Relaxed structures from a DFT study of a single Cu adatom on Cu(111) with Zr in a quarter of its top layer

They can include metastable forms and reference structures, such as a clean host or a free molecule. Learned potentials proposed many of the starting structures, and made any amorphous part.

A clean slab (Cu60Zr4), relaxed in r2SCAN+rVV10 with the first 32 atoms held:
64
Lattice="10.0709 0 0 5.0354 8.7217 0 0 0 21.7" pbc="T T F"
Cu 1.259 0.727 2
Cu 3.777 0.727 2
Cu 6.294 0.727 2
Cu 8.812 0.727 2
Cu 2.518 2.907 2
Cu 5.035 2.907 2
Cu 7.553 2.907 2
Cu 10.071 2.907 2
Cu 3.777 5.088 2
Cu 6.294 5.088 2
Cu 8.812 5.088 2
Cu 11.33 5.088 2
Cu 5.035 7.268 2
Cu 7.553 7.268 2
Cu 10.071 7.268 2
Cu 12.589 7.268 2
Cu 2.518 1.454 4.056
Cu 5.035 1.454 4.056
Cu 7.553 1.454 4.056
Cu 10.071 1.454 4.056
Cu 3.777 3.634 4.056
Cu 6.294 3.634 4.056
Cu 8.812 3.634 4.056
Cu 11.33 3.634 4.056
Cu 5.035 5.814 4.056
Cu 7.553 5.814 4.056
Cu 10.071 5.814 4.056
Cu 12.589 5.814 4.056
Cu 6.294 7.995 4.056
Cu 8.812 7.995 4.056
Cu 11.33 7.995 4.056
Cu 13.848 7.995 4.056
Cu 0.019 0.011 6.124
Cu 2.499 0.011 6.124
Cu 5.054 0.011 6.124
Cu 7.535 0.011 6.124
Cu 1.259 2.159 6.124
Cu 3.777 2.18 6.075
Cu 6.294 2.159 6.124
Cu 8.812 2.18 6.075
Cu 2.536 4.372 6.124
Cu 5.017 4.372 6.124
Cu 7.572 4.372 6.124
Cu 10.052 4.372 6.124
Cu 3.777 6.52 6.124
Cu 6.294 6.541 6.075
Cu 8.812 6.52 6.124
Cu 11.33 6.541 6.075
Cu 3.777 0.735 8.122
Cu 8.812 0.735 8.122
Cu 2.525 2.903 8.122
Cu 5.028 2.903 8.122
Cu 7.56 2.903 8.122
Cu 10.064 2.903 8.122
Cu 6.294 5.096 8.122
Cu 11.33 5.096 8.122
Cu 5.043 7.264 8.122
Cu 7.546 7.264 8.122
Cu 10.078 7.264 8.122
Cu 12.582 7.264 8.122
Zr 1.259 0.727 8.713
Zr 6.294 0.727 8.713
Zr 3.777 5.088 8.713
Zr 8.812 5.088 8.713

A clean slab (Cu60Zr4), relaxed in PBEsol with the first 32 atoms held:
64
Lattice="10.08 0 0 5.04 8.7295 0 0 0 21.7195" pbc="T T F"
Cu 1.26 0.727 2.002
Cu 3.78 0.727 2.002
Cu 6.3 0.727 2.002
Cu 8.82 0.727 2.002
Cu 2.52 2.91 2.002
Cu 5.04 2.91 2.002
Cu 7.56 2.91 2.002
Cu 10.08 2.91 2.002
Cu 3.78 5.092 2.002
Cu 6.3 5.092 2.002
Cu 8.82 5.092 2.002
Cu 11.34 5.092 2.002
Cu 5.04 7.275 2.002
Cu 7.56 7.275 2.002
Cu 10.08 7.275 2.002
Cu 12.6 7.275 2.002
Cu 2.52 1.455 4.059
Cu 5.04 1.455 4.059
Cu 7.56 1.455 4.059
Cu 10.08 1.455 4.059
Cu 3.78 3.637 4.059
Cu 6.3 3.637 4.059
Cu 8.82 3.637 4.059
Cu 11.34 3.637 4.059
Cu 5.04 5.82 4.059
Cu 7.56 5.82 4.059
Cu 10.08 5.82 4.059
Cu 12.6 5.82 4.059
Cu 6.3 8.002 4.059
Cu 8.82 8.002 4.059
Cu 11.34 8.002 4.059
Cu 13.86 8.002 4.059
Cu 0.017 0.01 6.125
Cu 2.503 0.01 6.125
Cu 5.057 0.01 6.125
Cu 7.543 0.01 6.125
Cu 1.26 2.163 6.125
Cu 3.78 2.182 6.081
Cu 6.3 2.163 6.125
Cu 8.82 2.182 6.081
Cu 2.537 4.375 6.125
Cu 5.023 4.375 6.125
Cu 7.577 4.375 6.125
Cu 10.063 4.375 6.125
Cu 3.78 6.528 6.125
Cu 6.3 6.547 6.081
Cu 8.82 6.528 6.125
Cu 11.34 6.547 6.081
Cu 3.78 0.734 8.13
Cu 8.82 0.734 8.13
Cu 2.526 2.906 8.13
Cu 5.034 2.906 8.13
Cu 7.566 2.906 8.13
Cu 10.074 2.906 8.13
Cu 6.3 5.099 8.13
Cu 11.34 5.099 8.13
Cu 5.046 7.271 8.13
Cu 7.554 7.271 8.13
Cu 10.086 7.271 8.13
Cu 12.594 7.271 8.13
Zr 1.26 0.727 8.653
Zr 6.3 0.727 8.653
Zr 3.78 5.092 8.653
Zr 8.82 5.092 8.653

A clean slab (Cu60Zr4), relaxed in RPBE with the first 32 atoms held:
64
Lattice="10.3891 0 0 5.1946 8.9972 0 0 0 22.3857" pbc="T T F"
Cu 1.299 0.75 2.063
Cu 3.896 0.75 2.063
Cu 6.493 0.75 2.063
Cu 9.091 0.75 2.063
Cu 2.597 2.999 2.063
Cu 5.194 2.999 2.063
Cu 7.792 2.999 2.063
Cu 10.389 2.999 2.063
Cu 3.896 5.248 2.063
Cu 6.493 5.248 2.063
Cu 9.091 5.248 2.063
Cu 11.688 5.248 2.063
Cu 5.195 7.498 2.063
Cu 7.792 7.498 2.063
Cu 10.389 7.498 2.063
Cu 12.986 7.498 2.063
Cu 2.597 1.5 4.184
Cu 5.195 1.5 4.184
Cu 7.792 1.5 4.184
Cu 10.389 1.5 4.184
Cu 3.896 3.749 4.184
Cu 6.493 3.749 4.184
Cu 9.091 3.749 4.184
Cu 11.688 3.749 4.184
Cu 5.195 5.998 4.184
Cu 7.792 5.998 4.184
Cu 10.389 5.998 4.184
Cu 12.986 5.998 4.184
Cu 6.493 8.248 4.184
Cu 9.091 8.248 4.184
Cu 11.688 8.248 4.184
Cu 14.285 8.248 4.184
Cu 0.017 0.01 6.306
Cu 2.58 0.01 6.306
Cu 5.212 0.01 6.306
Cu 7.774 0.01 6.306
Cu 1.299 2.229 6.306
Cu 3.896 2.249 6.264
Cu 6.493 2.229 6.306
Cu 9.091 2.249 6.264
Cu 2.615 4.509 6.306
Cu 5.177 4.509 6.306
Cu 7.809 4.509 6.306
Cu 10.372 4.509 6.306
Cu 3.896 6.728 6.306
Cu 6.493 6.748 6.264
Cu 9.091 6.728 6.306
Cu 11.688 6.748 6.264
Cu 3.896 0.756 8.378
Cu 9.091 0.756 8.378
Cu 2.602 2.996 8.378
Cu 5.189 2.996 8.378
Cu 7.797 2.996 8.378
Cu 10.384 2.996 8.378
Cu 6.493 5.254 8.378
Cu 11.688 5.254 8.378
Cu 5.2 7.495 8.378
Cu 7.787 7.495 8.378
Cu 10.394 7.495 8.378
Cu 12.981 7.495 8.378
Zr 1.299 0.75 8.833
Zr 6.493 0.75 8.833
Zr 3.896 5.248 8.833
Zr 9.091 5.248 8.833
